Relaxed structures: P21/c SrNb2O6(011) on Cmcm BaZnOS(010)

1 cell of SrNb2O6(011) on 4 of BaZnOS(010), with [100] along [100]; the film is strained by +2.3% and −1.2% in the plane and −0.3% along its normal. The learned potential PET-MAD placed the film on the substrate, for up to three pairs of terminations. DFT then relaxed up to 6 Å on each side of the interface, with the rest of the substrate held and the rest of the film rigid, and the same atoms of each slab alone.

The interface (24 Ba, 32 Nb, 120 O, 24 S, 16 Sr and 24 Zn atoms), relaxed in r2SCAN+rVV10:
240
Lattice="7.8639 0 0 0 12.1887 0 0 0 53.76" pbc="T T F"
S 1.965 1.525 7.429
S 5.897 1.525 7.429
S 1.965 7.619 7.429
S 5.897 7.619 7.429
Zn 3.93 1.521 8.597
Zn 7.862 1.521 8.597
Ba 1.967 4.568 8.597
Ba 5.899 4.568 8.597
Zn 3.93 7.616 8.597
Zn 7.862 7.616 8.597
Ba 1.967 10.662 8.597
Ba 5.899 10.662 8.597
O 3.928 3.073 9.891
O 7.859 3.073 9.891
O 3.929 6.058 9.88
O 7.861 6.058 9.88
O 3.928 9.168 9.891
O 7.859 9.168 9.891
O 3.929 12.152 9.88
O 7.861 12.152 9.88
Ba 1.97 1.526 11.235
Ba 5.902 1.526 11.235
Zn 0 4.57 11.179
Zn 3.932 4.57 11.179
Ba 1.97 7.62 11.235
Ba 5.902 7.62 11.235
Zn 0 10.664 11.179
Zn 3.932 10.664 11.179
S 1.966 4.571 12.374
S 5.898 4.571 12.374
S 1.966 10.665 12.374
S 5.898 10.665 12.374
S 0 1.524 13.826
S 3.932 1.524 13.826
S 0 7.618 13.826
S 3.932 7.618 13.826
Ba 0 4.571 14.938
Ba 3.932 4.571 14.938
Ba 0 10.665 14.938
Ba 3.932 10.665 14.938
Zn 1.966 1.524 15.046
Zn 5.898 1.524 15.046
Zn 1.966 7.618 15.046
Zn 5.898 7.618 15.046
O 1.966 0 16.31
O 5.898 0 16.31
O 1.966 3.047 16.31
O 5.898 3.047 16.31
O 1.966 6.094 16.31
O 5.898 6.094 16.31
O 1.966 9.142 16.31
O 5.898 9.142 16.31
Zn 1.966 4.571 17.573
Zn 5.898 4.571 17.573
Zn 1.966 10.665 17.573
Zn 5.898 10.665 17.573
Ba 0 1.524 17.681
Ba 3.932 1.524 17.681
Ba 0 7.618 17.681
Ba 3.932 7.618 17.681
S 0 4.571 18.793
S 3.932 4.571 18.793
S 0 10.665 18.793
S 3.932 10.665 18.793
S 1.989 1.514 20.174
S 5.902 1.509 20.153
S 1.992 7.631 20.32
S 5.904 7.637 20.295
Zn 0.006 1.517 21.301
Zn 3.956 1.504 21.336
Ba 5.904 4.62 21.34
Ba 1.986 4.62 21.37
Ba 1.989 10.619 21.389
Ba 5.906 10.622 21.374
Zn 0.007 7.641 21.562
Zn 3.962 7.625 21.598
O 0.011 0.019 22.596
O 3.96 0.005 22.648
O 0.001 3.022 22.572
O 3.966 3.013 22.617
O 3.969 6.117 22.849
O 7.857 6.139 22.803
O 0.015 9.114 22.868
O 3.963 9.105 22.901
Ba 1.986 1.519 23.818
Ba 5.92 1.52 23.84
Zn 7.855 4.526 23.893
Zn 3.989 4.504 23.971
Zn 0.009 10.749 23.971
Zn 3.98 10.709 24.05
Ba 1.995 7.621 24.346
Ba 5.935 7.617 24.379
S 1.971 4.397 25.038
S 5.948 4.371 25.135
S 1.973 10.899 25.166
S 5.958 10.899 25.222
O 1.852 7.842 26.993
O 6.467 7.827 26.971
Sr 0.174 3.772 27.28
Sr 0.188 9.808 27.435
O 0.181 0.378 27.783
O 1.953 5.171 28.13
O 6.333 5.173 28.146
O 4.168 0.729 28.258
O 2.27 10.796 28.398
O 5.976 10.777 28.439
Nb 2.285 0.616 28.497
Nb 6.266 0.599 28.495
O 1.879 2.447 28.462
O 6.348 2.474 28.516
O 4.154 6.984 28.542
Nb 2.267 6.972 28.557
Nb 6.221 6.989 28.589
O 0.189 7.202 29.171
O 4.092 3.813 29.427
Nb 5.852 4.051 29.845
Nb 2.105 4.057 29.901
O 0.222 4.058 30.041
O 0.224 10.199 30.043
O 2.471 8.443 30.086
O 5.799 8.44 30.099
Nb 2.098 10.234 30.243
O 2.057 0.347 30.29
O 6.373 0.338 30.301
Nb 5.932 10.256 30.28
O 2.38 5.777 30.582
O 5.87 5.774 30.586
O 4.142 10.718 30.627
O 2.527 3.003 31.456
O 5.782 3.028 31.47
Sr 4.187 1.006 31.551
Sr 0.203 6.372 31.717
Sr 4.141 7.166 31.746
Sr 0.254 0.413 32.196
O 6.49 10.535 32.195
O 1.862 10.552 32.212
O 0.255 2.828 32.972
O 1.952 7.73 33.084
O 6.384 7.722 33.078
O 2.458 1.118 33.342
O 5.896 1.119 33.337
Nb 2.358 3.247 33.434
Nb 6.362 3.205 33.39
O 4.175 9.363 33.401
O 1.835 5.077 33.516
O 6.535 5.084 33.555
O 4.178 3.423 33.712
Nb 2.36 9.498 33.733
Nb 6.367 9.506 33.791
O 4.162 6.437 34.268
O 0.258 9.615 34.337
Nb 5.918 6.55 34.814
O 0.242 0.435 34.887
Nb 2.061 6.559 34.873
O 5.747 10.969 35.049
O 2.587 10.975 35.091
Nb 2.06 0.616 35.169
Nb 5.92 0.661 35.212
O 0.245 6.695 35.197
O 1.959 2.742 35.258
O 6.391 2.739 35.262
O 2.468 8.325 35.522
O 5.9 8.333 35.528
O 4.165 1.04 35.628
Sr 4.182 3.473 36.435
O 2.583 5.536 36.395
O 5.766 5.552 36.42
Sr 0.252 8.803 36.806
Sr 4.184 9.751 36.768
O 6.532 0.808 37.148
Sr 0.253 2.892 37.135
O 1.852 0.827 37.174
O 0.269 5.326 37.938
O 6.399 10.22 38.045
O 1.966 10.228 38.051
O 2.472 3.616 38.309
O 5.911 3.617 38.303
Nb 2.373 5.745 38.401
Nb 6.376 5.703 38.357
O 4.189 11.861 38.368
O 1.849 7.575 38.483
O 6.55 7.582 38.522
O 4.192 5.921 38.678
Nb 2.374 11.997 38.699
Nb 6.381 12.005 38.757
O 4.176 8.935 39.235
O 0.272 12.113 39.304
Nb 5.932 9.048 39.781
Nb 2.076 9.058 39.84
O 0.257 2.933 39.854
O 5.761 1.279 40.016
O 2.601 1.284 40.058
Nb 2.074 3.115 40.136
Nb 5.934 3.159 40.179
O 1.974 5.24 40.225
O 6.406 5.237 40.228
O 0.26 9.193 40.164
O 2.482 10.824 40.489
O 5.914 10.832 40.495
O 4.179 3.538 40.595
Sr 4.178 5.944 41.343
O 2.57 7.987 41.358
O 5.812 8.007 41.373
Sr 4.234 0.013 41.831
Sr 0.293 11.402 41.831
Sr 0.238 5.331 42.023
O 1.919 3.362 42.114
O 6.485 3.352 42.113
O 2.067 0.643 42.946
O 6.425 0.655 42.945
O 0.286 7.784 42.959
O 2.405 5.97 43.244
O 5.859 5.992 43.238
Nb 2.334 8.3 43.307
Nb 6.359 8.284 43.282
O 1.976 10.084 43.39
O 6.497 10.092 43.383
O 4.204 8.342 43.539
O 4.203 2.363 43.617
Nb 2.314 2.318 43.691
Nb 6.428 2.327 43.746
O 0.335 2.595 44.142
O 4.247 11.421 44.282
O 0.284 11.579 44.839
Nb 2.185 11.563 44.938
Nb 6.106 11.553 44.919
Nb 2.102 5.72 45.023
Nb 5.969 5.741 45.035
O 6.33 7.736 45.139
O 2.562 3.915 45.246
O 5.928 3.868 45.177
O 0.234 5.603 45.178
O 2.157 7.705 45.187
O 2.47 1.185 45.482
O 5.993 1.187 45.478
O 4.251 6.04 45.808
Sr 4.234 8.807 46.078
Sr 4.242 2.538 46.303
O 2.564 10.549 46.345
O 5.866 10.565 46.37

The strained slab of P21/c SrNb2O6(011) alone (32 Nb, 96 O and 16 Sr atoms), relaxed in r2SCAN+rVV10:
144
Lattice="7.8639 0 0 0 12.1887 0 0 0 33.6" pbc="T T F"
O 1.925 8.012 7.248
O 6.462 7.995 7.22
Sr 0.234 3.835 7.285
Sr 0.241 9.754 7.494
O 0.226 0.344 7.759
O 2.009 5.181 8.108
O 6.351 5.18 8.111
O 4.242 0.765 8.344
O 1.903 2.456 8.377
O 6.424 2.5 8.447
O 6.012 10.821 8.431
O 2.318 10.85 8.384
Nb 2.368 0.647 8.539
Nb 6.359 0.624 8.53
Nb 2.288 6.998 8.661
Nb 6.232 7.008 8.677
O 4.195 6.974 8.76
O 0.234 7.143 9.304
O 4.139 3.77 9.431
Nb 5.911 4.044 9.832
Nb 2.162 4.053 9.889
O 0.269 4.016 9.976
O 0.275 10.236 10.039
O 2.504 8.484 10.196
O 5.858 8.479 10.2
O 2.099 0.391 10.322
O 6.466 0.373 10.33
Nb 2.147 10.27 10.267
Nb 5.98 10.29 10.297
O 2.404 5.735 10.633
O 5.926 5.725 10.631
O 4.191 10.772 10.626
O 2.556 3.013 11.467
O 5.846 3.032 11.473
Sr 4.241 1.039 11.567
Sr 0.244 6.363 11.76
Sr 4.185 7.155 11.751
Sr 0.301 0.431 12.229
O 1.905 10.575 12.224
O 6.531 10.557 12.211
O 0.297 2.84 12.986
O 1.995 7.742 13.099
O 6.427 7.734 13.092
O 2.5 1.131 13.356
O 5.939 1.131 13.351
Nb 6.405 3.217 13.404
Nb 2.401 3.26 13.449
O 4.217 9.376 13.416
O 1.877 5.09 13.531
O 6.578 5.096 13.57
O 4.221 3.435 13.726
Nb 2.403 9.511 13.747
Nb 6.409 9.519 13.805
O 4.205 6.45 14.282
O 0.301 9.627 14.352
Nb 5.961 6.562 14.829
O 0.285 0.448 14.902
Nb 2.104 6.572 14.888
O 2.629 10.987 15.105
O 5.789 10.982 15.063
Nb 2.103 0.629 15.183
Nb 5.963 0.673 15.226
O 0.288 6.707 15.211
O 2.002 2.754 15.273
O 6.434 2.751 15.276
O 2.511 8.338 15.537
O 5.943 8.346 15.542
O 4.208 1.053 15.642
Sr 4.225 3.486 16.45
O 2.626 5.548 16.41
O 5.808 5.565 16.434
Sr 0.295 8.816 16.82
Sr 4.226 9.764 16.782
Sr 0.295 2.905 17.149
O 1.895 0.84 17.189
O 6.575 0.821 17.163
O 0.311 5.339 17.953
O 2.009 10.241 18.066
O 6.441 10.233 18.059
O 2.515 3.629 18.323
O 5.953 3.63 18.318
Nb 6.419 5.716 18.371
Nb 2.415 5.758 18.416
O 4.231 11.874 18.383
O 1.892 7.588 18.497
O 6.592 7.595 18.537
O 4.235 5.933 18.693
Nb 2.417 12.009 18.714
Nb 6.424 12.017 18.772
O 4.219 8.948 19.249
O 0.315 12.125 19.319
Nb 5.975 9.06 19.795
O 0.299 2.946 19.869
Nb 2.118 9.07 19.855
O 5.804 1.291 20.03
O 2.643 1.297 20.072
Nb 2.117 3.127 20.15
Nb 5.977 3.171 20.193
O 6.448 5.249 20.243
O 2.016 5.252 20.239
O 0.302 9.206 20.178
O 2.525 10.836 20.503
O 5.957 10.844 20.509
O 4.222 3.551 20.609
Sr 4.22 5.956 21.358
O 2.613 8 21.372
O 5.854 8.02 21.387
Sr 4.277 0.025 21.845
Sr 0.336 11.414 21.846
Sr 0.28 5.344 22.038
O 1.962 3.375 22.128
O 6.527 3.364 22.127
O 2.11 0.656 22.96
O 6.467 0.668 22.959
O 0.329 7.796 22.973
O 2.447 5.983 23.259
O 5.901 6.004 23.252
Nb 2.376 8.313 23.321
Nb 6.402 8.297 23.296
O 2.018 10.097 23.405
O 6.539 10.105 23.397
O 4.246 2.375 23.631
O 4.247 8.354 23.554
Nb 2.357 2.331 23.706
Nb 6.471 2.34 23.761
O 0.378 2.608 24.156
O 4.29 11.434 24.296
O 0.327 11.591 24.853
Nb 6.149 11.566 24.933
Nb 2.145 5.732 25.037
Nb 6.011 5.753 25.049
Nb 2.228 11.575 24.953
O 5.971 3.88 25.192
O 0.276 5.615 25.192
O 2.2 7.718 25.202
O 6.372 7.749 25.154
O 2.605 3.927 25.261
O 2.513 1.198 25.496
O 6.035 1.2 25.492
O 4.294 6.052 25.822
Sr 4.277 8.82 26.093
Sr 4.285 2.55 26.317
O 2.607 10.562 26.36
O 5.909 10.577 26.384

The interface (24 Ba, 32 Nb, 120 O, 24 S, 16 Sr and 24 Zn atoms), relaxed in r2SCAN+rVV10:
240
Lattice="7.8639 0 0 0 12.1887 0 0 0 53.76" pbc="T T F"
S 1.965 1.525 7.42
S 5.897 1.525 7.42
S 1.965 7.619 7.42
S 5.897 7.619 7.42
Zn 3.93 1.521 8.587
Zn 7.862 1.521 8.587
Ba 1.967 4.568 8.588
Ba 5.899 4.568 8.588
Zn 3.93 7.616 8.587
Zn 7.862 7.616 8.587
Ba 1.967 10.662 8.588
Ba 5.899 10.662 8.588
O 3.928 3.073 9.882
O 7.859 3.073 9.882
O 3.929 6.058 9.871
O 7.861 6.058 9.871
O 3.928 9.168 9.882
O 7.859 9.168 9.882
O 3.929 12.152 9.871
O 7.861 12.152 9.871
Ba 1.97 1.526 11.226
Ba 5.902 1.526 11.226
Zn 0 4.57 11.17
Zn 3.932 4.57 11.17
Ba 1.97 7.62 11.226
Ba 5.902 7.62 11.226
Zn 0 10.664 11.17
Zn 3.932 10.664 11.17
S 1.966 4.571 12.365
S 5.898 4.571 12.365
S 1.966 10.665 12.365
S 5.898 10.665 12.365
S 0 1.524 13.817
S 3.932 1.524 13.817
S 0 7.618 13.817
S 3.932 7.618 13.817
Ba 0 4.571 14.929
Ba 3.932 4.571 14.929
Ba 0 10.665 14.929
Ba 3.932 10.665 14.929
Zn 1.966 1.524 15.037
Zn 5.898 1.524 15.037
Zn 1.966 7.618 15.037
Zn 5.898 7.618 15.037
O 1.966 0 16.301
O 5.898 0 16.301
O 1.966 3.047 16.301
O 5.898 3.047 16.301
O 1.966 6.094 16.301
O 5.898 6.094 16.301
O 1.966 9.142 16.301
O 5.898 9.142 16.301
Zn 1.966 4.571 17.564
Zn 5.898 4.571 17.564
Zn 1.966 10.665 17.564
Zn 5.898 10.665 17.564
Ba 0 1.524 17.672
Ba 3.932 1.524 17.672
Ba 0 7.618 17.672
Ba 3.932 7.618 17.672
S 0 4.571 18.784
S 3.932 4.571 18.784
S 0 10.665 18.784
S 3.932 10.665 18.784
S 1.966 7.603 20.164
S 5.897 7.602 20.161
S 1.961 1.546 20.289
S 5.902 1.547 20.291
Zn 3.933 7.583 21.328
Zn 7.862 7.621 21.321
Ba 1.96 10.715 21.341
Ba 5.901 10.713 21.336
Ba 1.972 4.53 21.378
Ba 5.895 4.532 21.377
Zn 0.001 1.54 21.566
Zn 3.931 1.554 21.553
O 0 6.12 22.612
O 3.933 9.097 22.575
O 7.859 9.119 22.618
O 3.934 6.1 22.658
O 3.932 0.031 22.761
O 7.86 0.042 22.831
O 0.005 3.019 22.862
O 3.932 3.017 22.881
Ba 1.956 7.615 23.853
Ba 5.905 7.614 23.858
Zn 3.933 10.613 23.858
Zn 3.936 4.611 24.049
Zn 0.002 4.651 23.977
Zn 7.858 10.621 23.954
Ba 1.96 1.523 24.348
Ba 5.901 1.52 24.335
S 1.991 10.504 25.05
S 5.866 10.503 25.062
S 1.943 4.786 25.202
S 5.929 4.781 25.204
O 1.62 1.618 26.992
O 6.274 1.616 26.971
Sr 3.916 10.241 27.261
Sr 0.009 3.614 27.426
O 0.036 6.34 27.846
O 3.959 6.676 28.12
O 1.788 11.088 28.134
O 6.068 11.099 28.146
O 3.932 0.584 28.366
O 2.11 4.543 28.4
O 5.781 4.565 28.419
Nb 2.034 0.723 28.549
Nb 2.073 6.585 28.464
Nb 6.084 6.598 28.474
O 1.854 8.45 28.506
O 6.021 8.447 28.504
Nb 6.053 0.738 28.569
O -0.001 0.936 29.165
O 3.944 9.86 29.558
Nb 1.826 9.989 29.903
Nb 5.791 10.018 29.915
O 2.336 2.19 30.039
O 5.535 2.198 30.005
O 0.04 3.921 30.019
Nb 1.92 3.985 30.219
Nb 5.732 4.016 30.241
O 7.844 10.014 30.225
O 1.877 6.289 30.265
O 6.165 6.3 30.281
O 3.956 4.485 30.621
O 2.148 11.732 30.558
O 5.721 11.759 30.601
O 2.313 8.95 31.454
O 5.58 8.953 31.495
Sr 3.984 6.958 31.554
Sr 0.023 0.134 31.76
Sr 3.937 0.901 31.751
O 1.67 4.294 32.201
O 6.294 4.261 32.175
Sr 0.056 6.347 32.188
O 0.056 8.77 32.973
O 1.753 1.484 33.085
O 6.185 1.476 33.079
O 2.259 7.061 33.343
O 5.697 7.061 33.338
O 3.976 3.117 33.402
Nb 6.163 9.147 33.391
Nb 2.159 9.189 33.435
O 1.636 11.019 33.517
O 6.336 11.026 33.556
Nb 2.161 3.252 33.734
O 3.979 9.365 33.713
Nb 6.168 3.26 33.792
O 3.963 0.191 34.269
O 0.059 3.368 34.338
Nb 5.719 0.303 34.815
Nb 1.862 0.313 34.874
O 0.044 6.378 34.889
O 2.388 4.729 35.092
O 5.548 4.723 35.05
O 0.046 0.449 35.198
Nb 1.861 6.559 35.17
Nb 5.721 6.603 35.213
O 1.76 8.684 35.259
O 6.192 8.681 35.263
O 2.269 2.079 35.523
O 5.701 2.087 35.529
O 3.966 6.982 35.629
Sr 3.983 9.415 36.436
O 2.384 11.478 36.396
O 5.567 11.495 36.421
Sr 0.053 2.557 36.807
Sr 3.985 3.505 36.769
O 6.333 6.751 37.15
Sr 0.054 8.834 37.136
O 1.653 6.77 37.175
O 0.07 11.268 37.94
O 6.2 3.974 38.046
O 1.767 3.982 38.052
O 2.273 9.559 38.31
O 5.712 9.56 38.305
O 3.99 5.615 38.369
Nb 6.177 11.645 38.358
Nb 2.174 11.688 38.402
O 1.65 1.329 38.484
O 6.351 1.336 38.523
Nb 2.175 5.75 38.7
O 3.993 11.863 38.679
Nb 6.182 5.758 38.759
O 3.977 2.689 39.236
O 0.073 5.867 39.305
Nb 1.877 2.811 39.841
Nb 5.734 2.801 39.782
O 0.058 8.876 39.855
O 5.562 7.221 40.017
O 2.402 7.227 40.059
Nb 1.875 9.057 40.137
O 0.061 2.947 40.165
Nb 5.736 9.101 40.18
O 1.775 11.182 40.226
O 6.207 11.179 40.23
O 2.283 4.577 40.49
O 5.715 4.585 40.496
O 3.981 9.481 40.596
Sr 3.98 11.909 41.335
O 2.368 1.755 41.367
O 5.606 1.788 41.392
Sr 0.1 5.185 41.8
Sr 4.019 5.983 41.788
Sr 0.047 11.258 42.033
O 1.707 9.269 42.13
O 6.327 9.271 42.09
O 6.203 6.535 42.944
O 0.074 1.504 42.954
O 1.871 6.555 42.976
O 2.209 11.933 43.237
O 5.663 11.931 43.225
Nb 6.179 2.025 43.312
Nb 2.125 2.05 43.336
O 1.669 3.833 43.424
O 4.049 8.232 43.378
O 6.403 3.838 43.458
O 3.992 2.146 43.559
Nb 6.129 8.24 43.7
Nb 2.219 8.253 43.704
O 4.035 5.166 44.233
O 0.084 8.431 44.166
Nb 2.046 5.28 44.906
Nb 5.858 5.282 44.897
Nb 1.934 11.618 45.018
Nb 5.743 11.621 45.02
O 6.123 1.454 45.147
O 0.112 5.467 45.091
O 2.265 9.787 45.114
O 5.761 9.782 45.085
O 1.925 1.466 45.174
O 0.053 11.524 45.224
O 2.254 7.105 45.475
O 5.841 7.105 45.47
O 3.992 11.966 45.727
Sr 4.03 2.47 46.11
O 2.42 4.272 46.321
O 5.637 4.283 46.345
Sr 0.118 7.601 46.362

The strained slab of P21/c SrNb2O6(011) alone (32 Nb, 96 O and 16 Sr atoms), relaxed in r2SCAN+rVV10:
144
Lattice="7.8639 0 0 0 12.1887 0 0 0 33.6" pbc="T T F"
O 6.262 1.768 7.237
Sr 3.923 10.624 7.227
O 1.622 1.775 7.263
Sr 0.006 3.585 7.466
O 0.04 6.294 7.83
O 1.794 11.13 8.114
O 6.059 11.137 8.118
O 3.981 6.719 8.283
O 2.109 4.588 8.393
O 5.778 4.598 8.42
O 3.933 0.592 8.502
Nb 2.094 6.618 8.535
Nb 6.136 6.621 8.534
O 1.768 8.451 8.498
O 6.127 8.459 8.514
Nb 1.992 0.774 8.687
Nb 6.04 0.778 8.695
O 0.006 0.897 9.349
O 3.951 9.824 9.421
Nb 1.827 9.988 9.882
Nb 5.784 10.008 9.884
O 0.045 3.928 10.021
O 5.518 2.232 10.126
O 2.363 2.233 10.159
Nb 1.916 4.019 10.24
O 7.848 10.018 10.204
Nb 5.726 4.05 10.265
O 1.851 6.305 10.322
O 6.224 6.311 10.333
O 3.96 4.545 10.627
O 2.164 11.698 10.602
O 5.701 11.719 10.633
O 2.331 8.972 11.451
O 5.566 8.979 11.492
Sr 3.992 6.983 11.557
Sr 0.021 0.089 11.803
Sr 3.938 0.888 11.782
O 1.668 4.307 12.216
O 6.297 4.276 12.191
Sr 0.06 6.345 12.233
O 0.056 8.774 12.983
O 1.754 1.487 13.096
O 6.186 1.479 13.09
O 5.698 7.065 13.348
O 3.976 3.121 13.413
O 2.26 7.064 13.353
Nb 2.16 9.193 13.446
Nb 6.164 9.151 13.401
O 1.637 11.023 13.528
O 6.337 11.03 13.567
Nb 2.162 3.256 13.744
O 3.98 9.369 13.723
Nb 6.169 3.264 13.802
O 3.964 0.195 14.279
O 0.06 3.372 14.349
Nb 5.72 0.307 14.826
Nb 1.863 0.317 14.885
O 0.044 6.381 14.899
O 2.389 4.732 15.102
O 5.549 4.727 15.06
O 0.047 0.452 15.208
Nb 1.862 6.563 15.18
Nb 5.722 6.607 15.223
O 1.761 8.688 15.27
O 6.193 8.685 15.273
O 2.27 2.083 15.534
O 5.702 2.091 15.539
O 3.967 6.986 15.639
Sr 3.984 9.419 16.447
O 2.385 11.482 16.407
O 5.568 11.499 16.431
Sr 0.054 2.561 16.818
Sr 3.985 3.509 16.779
Sr 0.055 8.838 17.146
O 1.654 6.773 17.186
O 6.334 6.754 17.16
O 0.071 11.272 17.95
O 1.768 3.986 18.063
O 6.2 3.978 18.056
O 2.274 9.563 18.32
O 5.713 9.563 18.315
O 3.991 5.619 18.38
Nb 6.178 11.649 18.368
Nb 2.175 11.692 18.413
O 1.651 1.333 18.495
O 6.352 1.34 18.534
Nb 2.176 5.754 18.711
O 3.994 11.867 18.69
Nb 6.183 5.762 18.769
O 3.978 2.693 19.246
O 0.074 5.87 19.316
Nb 5.734 2.805 19.792
Nb 1.877 2.815 19.852
O 0.059 8.88 19.866
O 5.563 7.225 20.027
O 2.403 7.231 20.069
Nb 1.876 9.061 20.147
O 0.062 2.951 20.175
Nb 5.736 9.105 20.19
O 1.775 11.186 20.236
O 6.208 11.183 20.24
O 2.284 4.581 20.501
O 5.716 4.589 20.506
O 3.981 9.485 20.606
Sr 3.981 11.913 21.345
O 2.369 1.758 21.377
O 5.607 1.792 21.402
Sr 0.101 5.189 21.811
Sr 4.02 5.987 21.798
Sr 0.048 11.262 22.043
O 1.708 9.273 22.141
O 6.328 9.275 22.101
O 0.075 1.508 22.964
O 6.204 6.539 22.954
O 1.872 6.559 22.987
O 2.21 11.937 23.247
O 5.664 11.935 23.235
Nb 6.18 2.029 23.323
Nb 2.126 2.054 23.346
O 1.67 3.837 23.434
O 4.05 8.236 23.388
O 6.404 3.842 23.468
O 3.992 2.15 23.569
Nb 6.13 8.244 23.71
Nb 2.22 8.257 23.714
O 4.036 5.17 24.244
O 0.085 8.435 24.176
Nb 2.047 5.284 24.916
Nb 5.859 5.285 24.907
Nb 1.935 11.622 25.029
Nb 5.744 11.624 25.031
O 0.113 5.471 25.102
O 2.266 9.79 25.125
O 5.762 9.786 25.095
O 1.926 1.47 25.184
O 6.124 1.458 25.157
O 0.054 11.528 25.235
O 2.255 7.109 25.486
O 5.842 7.109 25.48
O 3.993 11.969 25.737
Sr 4.031 2.474 26.12
O 2.421 4.276 26.331
O 5.638 4.287 26.356
Sr 0.119 7.605 26.373
